Relaxed structures: Pmn21 Ag3AsS4(010) on R-3m YOF(01-12)

1 cell of Ag3AsS4(010) on 2 of YOF(01-12), with [001] along [01-1-1]; the film is strained by +1.4% and −2.0% in the plane and +0.6% along its normal. The learned potential PET-MAD placed the film on the substrate, for up to three pairs of terminations. DFT then relaxed up to 6 Å on each side of the interface, with the rest of the substrate held and the rest of the film rigid, and the same atoms of each slab alone.

The interface (24 Ag, 8 As, 24 F, 24 O, 32 S and 24 Y atoms), relaxed in r2SCAN+rVV10:
136
Lattice="0 6.6469 0 -7.5721 0 0 0 0 60.48" pbc="T T F"
F -5.679 1.251 7.653
F -1.893 1.251 7.653
O -7.57 4.604 7.794
O -3.784 4.604 7.794
Y -7.569 2.542 8.54
Y -3.783 2.542 8.54
Y -5.678 5.513 8.556
Y -1.892 5.513 8.556
F -3.786 0.275 9.271
F 0 0.275 9.271
O -5.677 3.366 9.381
O -1.891 3.366 9.381
O -5.678 5.735 10.81
O -1.892 5.735 10.81
F -7.569 2.275 10.894
F -3.783 2.275 10.894
Y -5.679 3.607 11.598
Y -1.893 3.607 11.598
Y -3.786 6.623 11.672
Y 0 6.623 11.672
F -5.678 1.315 12.367
F -1.893 1.315 12.367
O -3.786 4.492 12.444
O 0 4.492 12.444
O -3.786 0.181 13.941
O 0 0.181 13.941
F -5.679 3.334 14
F -1.893 3.334 14
Y -3.786 4.681 14.688
Y 0 4.681 14.688
Y -5.679 1.065 14.79
Y -1.893 1.065 14.79
F -3.786 2.412 15.478
F 0 2.412 15.478
O -5.679 5.566 15.538
O -1.893 5.566 15.538
O -5.679 1.259 17.037
O -1.893 1.259 17.037
F -3.786 4.412 17.097
F 0 4.412 17.097
Y -5.679 5.76 17.785
Y -1.893 5.76 17.785
Y -3.786 2.143 17.887
Y 0 2.143 17.887
F -5.679 3.491 18.575
F -1.893 3.491 18.575
O -3.786 6.644 18.634
O 0 6.644 18.634
O -3.782 2.337 20.132
O -0.004 2.337 20.132
F -5.679 5.488 20.204
F -1.893 5.488 20.197
Y -3.785 0.191 20.886
Y -0.001 0.192 20.886
Y -5.679 3.224 20.98
Y -1.893 3.217 20.99
O -5.679 1.091 21.712
O -1.893 1.071 21.737
F -3.777 4.553 21.702
F -0.009 4.553 21.702
O -5.679 3.418 23.22
O -1.893 3.386 23.233
F -7.534 6.574 23.253
F -3.823 6.574 23.253
Y -5.679 1.259 23.946
Y -1.893 1.254 23.973
Y -3.785 4.277 24.088
Y -0.001 4.277 24.087
F -1.893 5.642 24.58
O -7.557 2.143 24.829
O -3.801 2.143 24.829
F -5.678 5.633 24.76
Ag -7.508 1.119 26.933
Ag -3.849 1.12 26.934
S -3.74 5.255 26.896
S -0.043 5.254 26.895
As -1.891 4.602 27.905
S -1.892 2.423 27.955
Ag -5.678 4.553 28.412
S -5.679 2.021 28.486
S -1.888 5.536 29.881
Ag -1.895 1.449 30.272
As -5.679 1.196 30.522
S -5.677 5.667 30.657
Ag -3.533 4.355 31.336
Ag -0.247 4.354 31.344
S -7.441 1.911 31.644
S -3.92 1.916 31.644
S -3.655 5.232 33.762
S -0.13 5.235 33.765
Ag -3.987 1.038 34.058
Ag -7.361 1.067 34.071
S -1.905 2.349 34.884
As -1.892 4.537 34.879
Ag -5.671 4.76 35.195
S -5.663 2.16 35.551
S -1.872 5.484 36.86
Ag -1.893 1.425 37.225
As -5.679 1.216 37.531
S -5.682 5.676 37.536
Ag -3.569 4.388 38.339
Ag -0.199 4.364 38.351
S -7.441 1.911 38.649
S -3.92 1.916 38.649
S -3.655 5.232 40.768
S -0.13 5.235 40.77
Ag -3.987 1.038 41.063
Ag -7.361 1.067 41.077
S -1.905 2.349 41.889
As -1.892 4.537 41.884
Ag -5.671 4.76 42.2
S -5.663 2.16 42.556
S -1.872 5.484 43.865
Ag -1.893 1.425 44.23
As -5.679 1.216 44.537
S -5.682 5.676 44.541
Ag -3.569 4.388 45.344
Ag -0.199 4.364 45.357
S -7.441 1.911 45.654
S -3.92 1.916 45.654
S -3.655 5.232 47.773
S -0.13 5.235 47.776
Ag -3.987 1.038 48.068
Ag -7.361 1.067 48.082
S -1.895 2.349 48.872
As -1.893 4.537 48.852
Ag -5.681 4.702 49.329
S -5.666 2.079 49.625
S -1.889 5.523 50.814
Ag -1.89 1.535 51.272
As -5.674 1.172 51.654
S -5.673 5.627 51.712
Ag -3.616 4.06 51.806
Ag -0.16 4.062 51.809
S -7.426 1.849 52.769
S -3.922 1.851 52.773

The strained slab of Pmn21 Ag3AsS4(010) alone (24 Ag, 8 As and 32 S atoms), relaxed in r2SCAN+rVV10:
64
Lattice="0 6.6469 0 -7.5721 0 0 0 0 40.32" pbc="T T F"
S -3.65 5.106 7.109
S -0.115 5.104 7.11
Ag -7.417 0.683 8.059
Ag -3.93 0.683 8.056
S -1.887 2.25 8.195
As -1.883 4.451 8.216
Ag -5.668 4.81 8.604
S -5.672 2.146 9.056
S -1.88 5.375 10.239
Ag -1.884 1.34 10.576
As -5.669 1.15 11.015
S -5.67 5.606 11.019
Ag -3.53 4.309 11.782
Ag -0.238 4.306 11.79
S -7.43 1.839 12.1
S -3.909 1.844 12.101
S -3.644 5.16 14.219
S -0.119 5.163 14.222
Ag -7.351 0.995 14.528
Ag -3.977 0.966 14.515
S -1.895 2.277 15.34
As -1.882 4.465 15.336
Ag -5.661 4.688 15.651
S -5.653 2.088 16.008
S -1.862 5.412 17.317
Ag -1.882 1.353 17.681
As -5.669 1.144 17.988
S -5.672 5.604 17.993
Ag -3.559 4.316 18.796
Ag -0.188 4.292 18.808
S -7.43 1.839 19.106
S -3.909 1.844 19.106
S -3.644 5.16 21.224
S -0.119 5.163 21.227
Ag -7.351 0.995 21.533
Ag -3.977 0.966 21.52
S -1.895 2.277 22.346
As -1.882 4.465 22.341
Ag -5.661 4.688 22.657
S -5.653 2.088 23.013
S -1.862 5.412 24.322
Ag -1.882 1.353 24.687
As -5.669 1.144 24.993
S -5.672 5.604 24.998
Ag -3.559 4.316 25.801
Ag -0.188 4.292 25.813
S -7.43 1.839 26.111
S -3.909 1.844 26.111
S -3.644 5.16 28.23
S -0.119 5.163 28.232
Ag -7.351 0.995 28.539
Ag -3.977 0.966 28.525
S -1.885 2.277 29.329
As -1.882 4.465 29.308
Ag -5.671 4.63 29.786
S -5.655 2.007 30.082
S -1.879 5.451 31.271
Ag -1.879 1.463 31.729
As -5.664 1.1 32.111
S -5.663 5.555 32.168
Ag -3.605 3.988 32.263
Ag -0.15 3.99 32.266
S -7.416 1.777 33.225
S -3.912 1.779 33.23
